Relaxed structures from a DFT study of these cases, among others:
- the reaction Al(NMe2)2* + F* + HNMe2(g) → Al(NMe2)3* + HF(g) at a top Al atom (originally bonded to 2 O and 2 F) on amorphous Al2O3 with 7.2 F per nm²
- the reaction Al(NMe2)3* → Al vacancy + Al(NMe2)3(g) at a top Al atom (originally bonded to 2 O and 2 F) on amorphous Al2O3 with 7.2 F per nm²
- the reaction Al* + 3 F* → Al vacancy + AlF3(g) at a top Al atom (originally bonded to 2 O and 2 F) on amorphous Al2O3 with 7.2 F per nm²
- the reaction Al* + 3 F* + 3 HNMe2(g) → Al vacancy + Al(NMe2)3(g) + 3 HF(g) at a top Al atom (originally bonded to 2 O and 2 F) on amorphous Al2O3 with 7.2 F per nm²
- gaseous Al(NMe2)3
- the reaction Al(NMe2)2* + F* + Ga(NMe2)3(g) → Al(NMe2)3* + GaF(NMe2)2(g) at a top Al atom (originally bonded to 2 O and 2 F) on amorphous Al2O3 with 7.2 F per nm²
- the reaction Al* + 3 F* + 3 Ga(NMe2)3(g) → Al vacancy + Al(NMe2)3(g) + 3 GaF(NMe2)2(g) at a top Al atom (originally bonded to 2 O and 2 F) on amorphous Al2O3 with 7.2 F per nm²
- a top Al atom (originally bonded to 2 O and 2 F) carrying 2 NMe2 (the surface has 2 F fewer) on amorphous Al2O3 with 7.2 F per nm²

They can include metastable forms and reference structures, such as a clean host or a free molecule. Learned potentials proposed many of the starting structures, and made any amorphous part.

A slab (Al36C6F5H24N3O53), relaxed in r2SCAN+rVV10 with the first 52 atoms held:
127
Lattice="10.3634 0 0 -0.0736 10.699 0 0 0 30" pbc="T T F"
H 0.559 4.656 6
H 9.607 0.713 6.199
H 5.632 10.403 6.731
O 0.467 5.129 6.829
O 9.748 10.666 6.761
H 9.216 6.821 7.071
O 5.081 10.394 7.52
H 5.85 3.325 7.611
H 1.074 0.032 7.696
O 8.667 6.339 7.703
O 9.895 2.857 7.856
O 7.309 9.059 7.923
O 7.394 1.112 8.008
O 5.21 2.731 8.013
O 2.407 3.369 8.13
Al 9.449 4.684 8.081
Al 1.776 5.05 8.104
O 2.843 6.349 8.106
Al 8.641 10.293 8.097
O 1.708 0.529 8.281
Al 1.059 2.227 8.485
Al 5.694 1.061 8.626
O 7.882 4.029 8.639
O 9.609 8.793 8.656
Al 8.473 2.212 8.85
Al 5.698 9.097 8.78
Al 8.071 7.672 8.858
O 3.776 9.044 9.201
Al 3.864 3.176 9.336
O 0.419 4.942 9.326
O 9.387 0.712 9.424
Al 3.141 7.388 9.432
O 4.031 1.361 9.509
O 6.329 7.542 9.528
Al 2.936 10.63 9.5
O 5.972 10.427 9.972
Al 6.879 4.149 10.114
O 0.801 2.328 10.245
O 5.134 4.168 10.174
Al 10.305 8.272 10.16
O 1.593 7.613 10.329
O 9.011 7.104 10.36
O 7.605 2.534 10.503
O 2.728 4.054 10.619
Al 0.226 0.58 10.739
O 4.096 6.629 10.674
Al 0.954 4.024 10.781
O 1.936 10.629 10.955
O 7.274 5.504 11.122
Al 5.875 6.843 11.183
O 9.971 9.604 11.252
Al 4.009 4.947 11.604
Al 8.882 5.927 11.705
Al 5.823 10.138 11.696
O 10.095 4.58 11.938
Al 8.084 1.853 12.036
Al 1.999 7.269 12.054
O 9.756 1.298 12.172
O 6.321 8.435 12.187
O 6.912 0.639 12.523
O 2.494 5.655 12.583
O 5.214 5.89 12.624
O 4.394 10.697 12.629
O 0.322 7.485 12.689
Al 2.577 10.512 12.664
O 4.737 3.264 12.861
Al 10.06 9.189 12.926
O 2.751 8.597 12.982
O 7.939 3.272 13.122
O 2.17 1.581 13.164
O 8.603 5.923 13.494
O 0.887 10.27 13.602
Al 0.411 1.291 13.654
Al 3.424 2.579 13.845
Al 6.251 3.458 13.789
Al 9.593 4.326 13.797
O 8.791 8.55 13.927
Al 6.998 8.57 13.955
Al 5.78 0.609 14.067
Al 2.217 5.303 14.327
Al 5.081 6.176 14.328
Al 9.872 6.997 14.326
O 10.183 2.748 14.427
O 0.499 5.48 14.526
F 9.095 0.657 14.665
Al 2.67 8.256 14.725
O 6.197 9.841 14.731
F 4.269 1.358 14.806
O 6.655 2.03 14.808
O 2.871 3.838 14.828
O 5.992 4.769 14.906
O 3.412 6.634 14.882
O 6.451 7.154 14.872
Al 8.454 2.274 15.107
F 0.983 7.931 15.174
O 8.537 4.224 15.446
Al 7.461 5.737 15.441
F 3.187 9.501 15.663
F 8.922 6.79 15.85
H 1.147 3.98 16.642
H 0.294 1.898 17.041
N 8.546 2.17 17.065
H 5.68 3.936 17.135
H 9.714 0.412 17.246
Al 8.73 4.102 17.239
H 7.343 0.436 17.315
H 6.452 1.95 17.358
N 7.251 5.344 17.425
C 9.774 1.47 17.516
C 1.154 4.418 17.641
H 1.683 5.384 17.569
H 5.141 5.54 17.615
C 7.381 1.474 17.66
C 5.923 4.787 17.767
H 6.773 7.336 17.976
N 10.178 4.581 18.163
H 8.484 6.905 18.165
H 1.767 3.765 18.283
C 7.465 6.54 18.272
H 9.896 1.556 18.599
H 7.454 1.478 18.753
H 5.891 4.482 18.819
H 7.281 6.309 19.325
C 10.19 5.085 19.515
H 0.267 6.094 19.578
H 9.182 5.142 19.931
H 0.418 4.438 20.182

A slab (Al36C6F5H24N3O53), relaxed in r2SCAN+rVV10 with the first 52 atoms held:
127
Lattice="10.3634 0 0 -0.0736 10.699 0 0 0 30" pbc="T T F"
H 0.559 4.656 6
H 9.607 0.713 6.199
H 5.632 10.403 6.731
O 0.467 5.129 6.829
O 9.748 10.666 6.761
H 9.216 6.821 7.071
O 5.081 10.394 7.52
H 5.85 3.325 7.611
H 1.074 0.032 7.696
O 8.667 6.339 7.703
O 9.895 2.857 7.856
O 7.309 9.059 7.923
O 7.394 1.112 8.008
O 5.21 2.731 8.013
O 2.407 3.369 8.13
Al 9.449 4.684 8.081
Al 1.776 5.05 8.104
O 2.843 6.349 8.106
Al 8.641 10.293 8.097
O 1.708 0.529 8.281
Al 1.059 2.227 8.485
Al 5.694 1.061 8.626
O 7.882 4.029 8.639
O 9.609 8.793 8.656
Al 8.473 2.212 8.85
Al 5.698 9.097 8.78
Al 8.071 7.672 8.858
O 3.776 9.044 9.201
Al 3.864 3.176 9.336
O 0.419 4.942 9.326
O 9.387 0.712 9.424
Al 3.141 7.388 9.432
O 4.031 1.361 9.509
O 6.329 7.542 9.528
Al 2.936 10.63 9.5
O 5.972 10.427 9.972
Al 6.879 4.149 10.114
O 0.801 2.328 10.245
O 5.134 4.168 10.174
Al 10.305 8.272 10.16
O 1.593 7.613 10.329
O 9.011 7.104 10.36
O 7.605 2.534 10.503
O 2.728 4.054 10.619
Al 0.226 0.58 10.739
O 4.096 6.629 10.674
Al 0.954 4.024 10.781
O 1.936 10.629 10.955
O 7.274 5.504 11.122
Al 5.875 6.843 11.183
O 9.971 9.604 11.252
Al 4.009 4.947 11.604
Al 5.844 10.011 11.636
Al 8.887 5.939 11.694
O 10.096 4.586 11.947
Al 8.02 1.753 12.078
Al 2.002 7.268 12.057
O 9.734 1.299 12.179
O 6.387 8.388 12.189
O 6.889 0.487 12.507
O 2.509 5.672 12.6
O 5.225 5.967 12.633
O 4.387 10.572 12.563
O 4.565 3.512 12.685
O 0.359 7.555 12.711
Al 2.562 10.467 12.664
O 2.775 8.591 12.946
Al 10.075 9.224 12.917
O 2.298 1.526 13.256
O 8.732 6.027 13.449
O 7.608 2.74 13.539
Al 0.475 1.334 13.634
O 0.9 10.304 13.556
Al 3.495 2.642 13.838
Al 5.949 3.354 13.82
Al 5.613 0.386 13.883
Al 9.844 4.568 13.868
Al 7.058 8.532 13.989
O 8.836 8.646 13.98
O 0.01 2.916 14.243
Al 5.181 6.165 14.344
Al 2.348 5.37 14.371
Al 9.925 7.124 14.381
O 5.048 1.914 14.487
O 0.66 5.681 14.589
F 9.319 0.862 14.744
Al 2.757 8.307 14.695
O 6.22 9.814 14.742
O 2.925 3.869 14.862
O 6.027 4.7 14.909
O 3.522 6.704 14.9
O 6.559 7.102 14.897
Al 8.763 2.565 15.091
F 1.084 8.091 15.21
O 8.69 4.329 15.294
F 3.322 9.731 15.338
Al 7.545 5.663 15.557
F 8.98 6.846 15.866
H 6.842 0.642 16.563
H 6.142 2.272 16.649
H 0.654 3.788 16.564
N 8.259 2.207 16.915
H 9.115 0.268 17.14
C 6.9 1.611 17.069
H 5.372 4.28 17.204
H 10.243 1.614 17.436
H 1.338 5.194 17.371
N 7.196 5.372 17.438
C 0.862 4.21 17.547
H 5.162 6.009 17.507
C 9.217 1.267 17.569
C 5.765 5.128 17.76
H 1.63 3.577 18.024
Al 8.346 3.865 17.983
H 7.077 7.418 18.028
H 6.678 1.474 18.129
H 8.692 6.691 18.188
C 7.626 6.511 18.3
N 10.042 4.314 18.355
H 9.011 1.219 18.642
H 5.652 4.93 18.828
H 7.413 6.283 19.349
F 7.538 3.397 19.383
H 0.402 5.857 19.624
C -0.008 4.834 19.672
H 0.745 4.213 20.182
H 9.468 4.856 20.307

A slab (Al36C6F5H24N3O53), relaxed in r2SCAN+rVV10 with the first 52 atoms held:
127
Lattice="10.3634 0 0 -0.0736 10.699 0 0 0 30" pbc="T T F"
H 0.559 4.656 6
H 9.607 0.713 6.199
H 5.632 10.403 6.731
O 0.467 5.129 6.829
O 9.748 10.666 6.761
H 9.216 6.821 7.071
O 5.081 10.394 7.52
H 5.85 3.325 7.611
H 1.074 0.032 7.696
O 8.667 6.339 7.703
O 9.895 2.857 7.856
O 7.309 9.059 7.923
O 7.394 1.112 8.008
O 5.21 2.731 8.013
O 2.407 3.369 8.13
Al 9.449 4.684 8.081
Al 1.776 5.05 8.104
O 2.843 6.349 8.106
Al 8.641 10.293 8.097
O 1.708 0.529 8.281
Al 1.059 2.227 8.485
Al 5.694 1.061 8.626
O 7.882 4.029 8.639
O 9.609 8.793 8.656
Al 8.473 2.212 8.85
Al 5.698 9.097 8.78
Al 8.071 7.672 8.858
O 3.776 9.044 9.201
Al 3.864 3.176 9.336
O 0.419 4.942 9.326
O 9.387 0.712 9.424
Al 3.141 7.388 9.432
O 4.031 1.361 9.509
O 6.329 7.542 9.528
Al 2.936 10.63 9.5
O 5.972 10.427 9.972
Al 6.879 4.149 10.114
O 0.801 2.328 10.245
O 5.134 4.168 10.174
Al 10.305 8.272 10.16
O 1.593 7.613 10.329
O 9.011 7.104 10.36
O 7.605 2.534 10.503
O 2.728 4.054 10.619
Al 0.226 0.58 10.739
O 4.096 6.629 10.674
Al 0.954 4.024 10.781
O 1.936 10.629 10.955
O 7.274 5.504 11.122
Al 5.875 6.843 11.183
O 9.971 9.604 11.252
Al 4.009 4.947 11.604
Al 5.915 10.038 11.642
Al 8.883 5.909 11.691
O 10.027 4.505 11.906
Al 1.96 7.32 12.032
Al 8.106 1.836 12.083
O 6.4 8.387 12.17
O 9.808 1.256 12.266
O 2.368 5.727 12.41
O 6.967 0.541 12.529
O 5.277 5.86 12.575
O 4.445 10.569 12.577
O 0.294 7.486 12.669
Al 2.61 10.387 12.691
Al 10.025 9.166 12.915
O 2.825 8.52 13.003
O 3.735 3.979 13.197
O 7.886 3.05 13.307
O 2.444 1.356 13.545
O 8.69 5.883 13.511
O 0.934 10.175 13.507
Al 0.566 1.194 13.755
Al 9.697 4.267 13.772
Al 5.713 0.388 13.875
Al 7.037 8.477 13.966
O 8.817 8.535 13.976
Al 3.586 2.544 14.107
Al 2.414 5.048 14.058
O 0.173 2.808 14.341
Al 5.216 5.898 14.287
Al 10.06 6.927 14.339
O 5.238 1.985 14.436
O 0.696 5.39 14.416
Al 6.78 3.001 14.698
Al 2.839 8.003 14.709
O 6.208 9.758 14.716
O 3.531 6.352 14.805
O 6.545 6.993 14.78
O 6.174 4.605 15.025
F 9.888 0.744 15.214
Al 7.723 5.648 15.161
F 1.127 7.825 15.161
F 2.722 3.569 15.3
O 8.751 4.199 15.405
F 3.404 9.246 15.631
Al 9.33 2.464 15.684
F 9.048 6.725 15.839
O 7.576 1.963 15.877
H 7.109 10.193 17.013
H 6.78 5.776 17.207
N 9.562 2.403 17.566
H 4.762 4.369 17.561
H 10.116 4.447 17.613
H 9.579 0.277 17.683
Al 7.55 2.282 17.675
H 0.802 1.04 17.885
H 8.32 5.233 17.948
C 7.238 5.188 18.049
C 10.098 1.132 18.112
H 1.016 3.331 18.131
N 6.747 3.848 18.113
C 6.85 10.218 18.073
C 10.303 3.528 18.168
H 5.856 9.756 18.166
H 4.941 2.811 18.393
C 5.315 3.837 18.354
N 6.926 0.875 18.579
H 7.557 9.572 18.622
H 6.964 5.782 18.934
H 9.968 1.1 19.198
H 10.02 3.676 19.215
H 5.058 4.325 19.306
C 6.523 0.935 19.964
H 5.509 0.53 20.11
H 6.524 1.966 20.326
H 7.191 0.35 20.618

A slab (Al36C6F5H24N3O53), relaxed in r2SCAN+rVV10 with the first 52 atoms held:
127
Lattice="10.3634 0 0 -0.0736 10.699 0 0 0 30" pbc="T T F"
H 0.559 4.656 6
H 9.607 0.713 6.199
H 5.632 10.403 6.731
O 0.467 5.129 6.829
O 9.748 10.666 6.761
H 9.216 6.821 7.071
O 5.081 10.394 7.52
H 5.85 3.325 7.611
H 1.074 0.032 7.696
O 8.667 6.339 7.703
O 9.895 2.857 7.856
O 7.309 9.059 7.923
O 7.394 1.112 8.008
O 5.21 2.731 8.013
O 2.407 3.369 8.13
Al 9.449 4.684 8.081
Al 1.776 5.05 8.104
O 2.843 6.349 8.106
Al 8.641 10.293 8.097
O 1.708 0.529 8.281
Al 1.059 2.227 8.485
Al 5.694 1.061 8.626
O 7.882 4.029 8.639
O 9.609 8.793 8.656
Al 8.473 2.212 8.85
Al 5.698 9.097 8.78
Al 8.071 7.672 8.858
O 3.776 9.044 9.201
Al 3.864 3.176 9.336
O 0.419 4.942 9.326
O 9.387 0.712 9.424
Al 3.141 7.388 9.432
O 4.031 1.361 9.509
O 6.329 7.542 9.528
Al 2.936 10.63 9.5
O 5.972 10.427 9.972
Al 6.879 4.149 10.114
O 0.801 2.328 10.245
O 5.134 4.168 10.174
Al 10.305 8.272 10.16
O 1.593 7.613 10.329
O 9.011 7.104 10.36
O 7.605 2.534 10.503
O 2.728 4.054 10.619
Al 0.226 0.58 10.739
O 4.096 6.629 10.674
Al 0.954 4.024 10.781
O 1.936 10.629 10.955
O 7.274 5.504 11.122
Al 5.875 6.843 11.183
O 9.971 9.604 11.252
Al 4.009 4.947 11.604
Al 5.922 10.048 11.647
Al 8.883 5.908 11.679
O 10.017 4.502 11.889
Al 1.956 7.317 12.033
Al 8.123 1.846 12.078
O 6.403 8.389 12.165
O 9.821 1.249 12.283
O 2.349 5.719 12.408
O 6.986 0.553 12.53
O 5.274 5.861 12.574
O 4.458 10.588 12.58
O 0.285 7.476 12.669
Al 2.626 10.385 12.691
Al 10.022 9.16 12.917
O 2.829 8.513 13.006
O 7.91 3.118 13.25
O 3.732 3.985 13.202
O 8.67 5.872 13.499
O 0.943 10.164 13.497
O 2.467 1.353 13.563
Al 9.627 4.217 13.73
Al 0.608 1.184 13.779
Al 5.746 0.412 13.882
Al 7.02 8.471 13.963
O 8.809 8.526 13.98
Al 3.618 2.548 14.117
Al 2.379 5.031 14.054
O 0.14 2.797 14.328
Al 5.184 5.881 14.286
Al 10.048 6.9 14.335
O 5.279 2.011 14.443
O 0.65 5.35 14.406
Al 6.868 3.016 14.717
Al 2.824 7.993 14.713
O 6.177 9.745 14.703
O 3.502 6.335 14.805
O 6.519 6.986 14.776
O 6.166 4.602 15.025
Al 7.699 5.642 15.094
F 1.107 7.796 15.157
F 2.696 3.56 15.288
F 10.152 0.749 15.37
O 8.653 4.136 15.403
O 7.699 1.763 15.665
Al 9.39 2.435 15.717
F 3.375 9.222 15.66
F 9.009 6.674 15.835
H 8.15 9.812 16.612
H 4.198 3.176 17.345
H 6.83 8.901 17.334
Al 7.476 1.757 17.474
N 9.419 2.352 17.614
H 5.691 5.03 17.623
C 7.644 9.607 17.558
H 9.998 0.306 17.744
H 4.754 1.524 17.704
H 9.367 4.466 17.783
N 6.237 3.011 17.884
C 4.857 2.574 17.993
H 7.373 4.768 18.114
N 7.216 0.127 18.153
C 10.202 1.254 18.235
H 0.91 1.464 18.159
C 6.352 4.402 18.243
H 8.357 9.09 18.224
C 9.752 3.605 18.324
H 0.475 3.715 18.398
H 4.465 2.675 19.018
H 9.939 1.156 19.292
H 9.342 3.603 19.338
H 6.071 4.592 19.291
H 5.582 9.915 19.254
C 6.455 10.572 19.396
H 6.172 0.806 19.841
H 7.108 10.079 20.135
